Relaxed structures: P-3m1 Nd2O3(0001) on P63/m Si3N4(0001)

4 cells of Nd2O3(0001) on 1 of Si3N4(0001), with [1-210] along [11-20]; the film is strained by −1.1% and −1.1% in the plane and +1.7% along its normal. The learned potential PET-MAD placed the film on the substrate, for up to three pairs of terminations. DFT then relaxed up to 6 Å on each side of the interface, with the rest of the substrate held and the rest of the film rigid, and the same atoms of each slab alone.

The interface (52 N, 32 Nd, 48 O and 39 Si atoms), relaxed in r2SCAN+rVV10:
171
Lattice="7.5971 0 0 -3.7985 6.5793 0 0 0 56" pbc="T T F"
N -0.004 4.39 6.721
N 5.223 0.261 6.914
N 1.411 1.934 6.921
N 4.756 4.396 6.918
Si 0.042 2.711 7.187
Si -1.481 5.187 7.19
Si 1.431 5.266 7.184
Si 5.189 1.179 8.319
Si 2.226 1.498 8.32
Si 3.978 3.906 8.321
N 3.799 2.194 8.377
N -1.04 2.274 8.417
N 2.345 4.546 8.418
N -1.315 6.343 8.419
N 5.251 0.237 9.84
N 1.377 1.915 9.84
N -0.002 4.386 9.838
N 4.764 4.431 9.841
Si -0.185 2.654 9.891
Si 1.59 5.095 9.893
Si -1.41 5.412 9.894
Si 5.178 1.157 11.303
Si 2.211 1.518 11.302
N -1.023 2.185 11.316
N 3.799 2.193 11.307
Si 4.006 3.905 11.303
N 2.416 4.599 11.316
N -1.394 6.373 11.317
N 5.205 0.201 12.759
N 1.37 1.972 12.759
Si -0.215 2.672 12.759
N 0 4.386 12.759
N 4.821 4.407 12.759
Si 1.592 5.057 12.759
Si -1.377 5.43 12.759
Si 5.176 1.149 14.21
Si 2.206 1.522 14.21
N -1.022 2.172 14.21
N 3.799 2.193 14.21
Si 4.014 3.907 14.21
N 2.428 4.608 14.21
N -1.406 6.378 14.21
N 5.205 0.201 15.661
N 1.37 1.972 15.661
Si -0.215 2.672 15.661
N 0 4.386 15.661
N 4.821 4.407 15.661
Si 1.592 5.057 15.661
Si -1.377 5.43 15.661
Si 5.176 1.149 17.113
Si 2.206 1.522 17.113
N -1.022 2.172 17.113
N 3.799 2.193 17.113
Si 4.014 3.907 17.113
N 2.428 4.608 17.113
N -1.406 6.378 17.113
N 5.205 0.201 18.564
N 1.37 1.972 18.564
Si -0.215 2.672 18.564
N 0 4.386 18.564
N 4.821 4.407 18.564
Si 1.592 5.057 18.564
Si -1.377 5.43 18.564
Si 5.178 1.154 20.016
Si 2.209 1.517 20.017
N -1.019 2.177 20.017
N 3.798 2.193 20.01
Si 4.007 3.907 20.016
N 2.421 4.609 20.017
N -1.404 6.372 20.017
N 5.215 0.221 21.471
N 1.382 1.952 21.472
Si -0.194 2.665 21.46
N -0.001 4.386 21.484
N 4.798 4.406 21.47
Si 1.587 5.079 21.46
Si -1.394 5.415 21.46
Si 5.18 1.178 22.941
Si 2.23 1.505 22.941
N -1.009 2.194 22.923
N 3.8 2.194 22.926
Si 3.987 3.897 22.941
N 2.404 4.609 22.924
N -1.394 6.357 22.924
Si -0.094 2.65 24.301
Si 1.551 5.173 24.301
Si -1.456 5.335 24.301
N 5.187 0.259 24.36
N 1.43 1.958 24.36
N 0 4.386 24.421
N 4.779 4.362 24.36
O -0.593 2.317 25.87
O 2.089 4.907 25.87
O -1.495 5.934 25.871
Nd 5.53 0.772 26.617
Nd 1.704 1.404 26.617
Nd 4.164 4.401 26.617
O 3.799 2.192 27.049
Nd 0.001 4.386 27.007
O 0.001 -0.001 27.937
O 1.564 3.287 28.347
O -1.732 3.581 28.347
O 0.171 6.289 28.347
Nd 3.8 2.192 29.608
Nd -0.02 2.226 29.847
Nd 1.882 5.446 29.847
Nd -1.858 5.484 29.848
O 1.921 1.127 30.407
O 5.662 1.097 30.407
O 3.817 4.352 30.407
O 0.002 4.385 30.58
O 0.002 2.192 32.227
O 3.8 2.192 32.227
O -1.897 5.482 32.227
O 1.901 5.482 32.227
Nd 1.901 1.096 32.892
Nd 5.7 1.096 32.892
Nd 0.002 4.385 32.892
Nd 3.8 4.385 32.892
O -1.897 3.289 34.401
O 1.901 3.289 34.401
O -3.797 6.579 34.401
O 0.002 6.579 34.401
Nd 0.002 2.192 35.91
Nd 3.8 2.192 35.91
Nd -1.897 5.482 35.91
Nd 1.901 5.482 35.91
O 1.901 1.096 36.575
O 5.7 1.096 36.575
O 0.002 4.385 36.575
O 3.801 4.385 36.575
O 0.002 2.192 38.31
O 3.8 2.192 38.31
O -1.897 5.482 38.31
O 1.901 5.482 38.31
Nd 1.901 1.096 38.975
Nd 5.7 1.096 38.975
Nd 0.002 4.385 38.975
Nd 3.8 4.385 38.975
O -1.897 3.289 40.484
O 1.901 3.289 40.484
O -3.797 6.579 40.484
O 0.002 6.579 40.484
Nd 0.002 2.192 41.993
Nd 3.8 2.192 41.993
Nd -1.897 5.482 41.993
Nd 1.901 5.482 41.993
O 1.901 1.096 42.658
O 5.7 1.096 42.658
O 0.002 4.385 42.658
O 3.801 4.385 42.658
O 0.002 2.194 44.462
O 3.8 2.194 44.462
O -1.897 5.484 44.462
O 1.901 5.484 44.462
Nd 1.901 1.094 45.178
Nd 5.7 1.094 45.178
Nd 0.002 4.384 45.178
Nd 3.8 4.384 45.178
O -0.001 0.006 46.731
O 3.797 0.006 46.731
O -1.9 3.296 46.731
O 1.898 3.296 46.731
Nd 0.003 2.191 48.315
Nd 3.801 2.191 48.315
Nd -1.897 5.481 48.315
Nd 1.902 5.481 48.315
O 1.902 1.095 49.023
O 5.7 1.095 49.023
O 0.002 4.385 49.023
O 3.801 4.385 49.023

The strained slab of P-3m1 Nd2O3(0001) alone (32 Nd and 48 O atoms), relaxed in r2SCAN+rVV10:
80
Lattice="7.5971 0 0 -3.7985 6.5793 0 0 0 38.4" pbc="T T F"
O 0.006 2.186 7.865
O 3.805 2.186 7.866
O -1.893 5.476 7.866
O 1.906 5.476 7.866
Nd 1.905 1.09 8.536
Nd 5.704 1.089 8.536
Nd 0.006 4.379 8.536
Nd 3.805 4.379 8.536
O -1.893 3.283 10.063
O 1.906 3.283 10.063
O -3.792 6.573 10.063
O 0.007 6.572 10.063
Nd 0.006 2.186 11.566
Nd 3.804 2.186 11.567
Nd -1.893 5.476 11.567
Nd 1.905 5.476 11.566
O 1.905 1.09 12.236
O 5.704 1.09 12.236
O 0.006 4.379 12.236
O 3.805 4.379 12.236
O 0.006 2.186 13.986
O 3.805 2.186 13.986
O -1.893 5.476 13.986
O 1.905 5.476 13.986
Nd 1.905 1.09 14.65
Nd 5.704 1.09 14.65
Nd 0.006 4.379 14.65
Nd 3.805 4.379 14.65
O -1.893 3.283 16.159
O 1.905 3.283 16.159
O -3.792 6.573 16.159
O 0.006 6.573 16.159
Nd 0.006 2.186 17.668
Nd 3.805 2.186 17.668
Nd -1.893 5.476 17.668
Nd 1.906 5.476 17.668
O 1.905 1.09 18.333
O 5.704 1.09 18.333
O 0.006 4.379 18.333
O 3.805 4.379 18.333
O 0.006 2.186 20.068
O 3.805 2.186 20.068
O -1.893 5.476 20.068
O 1.905 5.476 20.068
Nd 1.905 1.09 20.733
Nd 5.704 1.09 20.733
Nd 0.006 4.379 20.733
Nd 3.805 4.379 20.733
O -1.893 3.283 22.242
O 1.905 3.283 22.242
O -3.792 6.573 22.242
O 0.006 6.573 22.242
Nd 0.006 2.186 23.751
Nd 3.805 2.186 23.751
Nd -1.893 5.476 23.751
Nd 1.906 5.476 23.751
O 1.905 1.09 24.416
O 5.704 1.09 24.416
O 0.006 4.379 24.416
O 3.805 4.379 24.416
O 0.006 2.188 26.22
O 3.805 2.188 26.22
O -1.893 5.478 26.22
O 1.905 5.478 26.22
Nd 1.905 1.088 26.937
Nd 5.704 1.088 26.937
Nd 0.006 4.378 26.937
Nd 3.804 4.378 26.937
O 0.003 0 28.49
O 3.801 0 28.49
O -1.896 3.29 28.49
O 1.902 3.29 28.49
Nd 0.007 2.185 30.074
Nd 3.805 2.185 30.074
Nd -1.892 5.475 30.074
Nd 1.906 5.475 30.074
O 1.906 1.089 30.781
O 5.704 1.089 30.781
O 0.007 4.379 30.781
O 3.805 4.379 30.781
